Relaxed structures: Fm-3m Al(100) on Cmc21 Bi2GeO5(110)

6 cells of Al(100) on 1 of Bi2GeO5(110), with [011] along [001]; the film is strained by −1.6% and −4.8% in the plane and +3.7% along its normal. The learned potential PET-MAD placed the film on the substrate, for up to three pairs of terminations. DFT then relaxed up to 6 Å on each side of the interface, with the rest of the substrate held and the rest of the film rigid, and the same atoms of each slab alone.

The interface (Al36Bi16Ge8O40), relaxed in r2SCAN+rVV10:
100
Lattice="5.356 0 0 0 8.3015 0 0 0 46.08" pbc="T T F"
Bi 4.975 4.072 6.664
O 3.476 5.552 7.038
O 3.787 2.497 7.248
O 0.701 3.326 8.275
O 3.189 8.277 8.346
Ge 2.99 6.582 8.352
Bi 5.094 1.25 8.468
O 1.252 6.256 8.657
Bi 2.475 3.513 9.741
O 3.907 5.916 9.75
Ge 0.277 6.038 10.149
O 4.147 1.88 10.266
O 1.452 1.786 10.464
O 0.794 4.546 10.841
O 0.457 7.396 11.199
Bi 2.665 0.076 11.332
Bi 5.35 2.529 12.01
O 3.13 3.69 12.044
O 4.139 0.833 12.902
O 1.461 0.799 13.001
O 3.13 6.559 13.048
Ge 2.844 4.867 13.281
Bi 0.017 7.514 13.689
O 1.132 4.69 13.787
O 3.81 4.366 14.715
Bi 2.695 1.542 14.812
Ge 0.166 4.189 15.22
O 0.452 2.497 15.453
O 4.139 8.257 15.5
O 1.461 8.222 15.599
O 0.452 5.366 16.457
Bi 2.695 6.513 16.551
Bi 0.017 0.732 17.126
O 3.13 1.878 17.22
O 4.139 7.324 18.078
O 3.13 4.748 18.224
O 1.461 7.289 18.177
Ge 2.844 3.056 18.457
Bi 0.017 5.703 18.865
O 1.132 2.879 18.962
O 3.81 2.554 19.891
Bi 2.695 8.032 19.988
Ge 0.166 2.378 20.396
O 0.452 0.685 20.629
O 4.139 6.446 20.676
O 1.461 6.411 20.775
O 0.484 3.533 21.64
Bi 2.717 4.64 21.652
Bi 5.354 7.253 22.277
O 3.221 0.095 22.395
O 1.509 5.35 23.248
O 4.107 5.521 23.227
O 3.309 2.909 23.269
Ge 3.022 1.259 23.673
Bi 5.334 3.995 24.075
O 1.317 1.143 24.194
O 4.082 0.692 25.021
Bi 2.502 6.331 24.955
O 0.414 5.706 25.486
Ge 0.348 0.996 25.657
O 0.886 7.928 26.631
O 0.498 2.34 26.712
Bi 3.399 4.172 27.003
Al 5.263 6.289 27.062
O 1.162 6.234 28.336
Al 1.47 8.037 28.436
Al 0.008 2.345 28.465
Al 4.096 8.18 29.034
Al 2.619 2.127 29.214
Al 2.052 4.989 29.245
Al 0.793 3.506 31.048
Al 0.805 0.771 31.058
Al 3.525 3.676 31.236
Al 3.492 6.428 31.177
Al 0.796 6.357 31.293
Al 3.499 0.884 31.389
Al 2.15 2.249 33.243
Al 4.87 2.241 33.223
Al 4.854 4.987 33.242
Al 2.162 7.771 33.242
Al 2.169 4.997 33.25
Al 4.862 7.764 33.269
Al 0.835 0.847 35.266
Al 3.513 0.847 35.266
Al 0.835 3.615 35.266
Al 3.513 3.615 35.266
Al 0.835 6.382 35.266
Al 3.513 6.382 35.266
Al 2.172 2.231 37.339
Al 4.85 2.231 37.339
Al 2.172 4.998 37.339
Al 4.85 4.998 37.339
Al 2.172 7.765 37.339
Al 4.85 7.765 37.339
Al 0.833 0.845 39.416
Al 3.511 0.845 39.416
Al 0.833 3.612 39.416
Al 3.511 3.612 39.416
Al 0.833 6.38 39.416
Al 3.511 6.38 39.416

The strained slab of Fm-3m Al(100) alone (Al36), relaxed in r2SCAN+rVV10:
36
Lattice="5.356 0 0 0 8.3015 0 0 0 24" pbc="T T F"
Al 2.39 2.325 6.969
Al 5.068 2.326 6.969
Al 2.39 5.092 6.969
Al 5.068 5.093 6.969
Al 2.39 7.859 6.969
Al 5.068 7.86 6.969
Al 1.051 0.942 9.011
Al 3.729 0.942 9.011
Al 1.051 3.709 9.011
Al 3.729 3.709 9.011
Al 1.051 6.476 9.011
Al 3.729 6.476 9.011
Al 2.39 2.325 11.007
Al 5.068 2.325 11.007
Al 2.39 5.093 11.007
Al 5.068 5.093 11.007
Al 2.39 7.86 11.007
Al 5.068 7.86 11.007
Al 1.051 0.942 13.027
Al 3.729 0.942 13.027
Al 1.051 3.709 13.027
Al 3.729 3.709 13.027
Al 1.051 6.476 13.027
Al 3.729 6.476 13.027
Al 2.388 2.325 15.1
Al 5.066 2.325 15.1
Al 2.388 5.092 15.1
Al 5.066 5.092 15.1
Al 2.388 7.859 15.1
Al 5.066 7.859 15.1
Al 1.05 0.94 17.177
Al 3.728 0.94 17.177
Al 1.05 3.707 17.177
Al 3.728 3.707 17.177
Al 1.05 6.474 17.177
Al 3.728 6.474 17.177
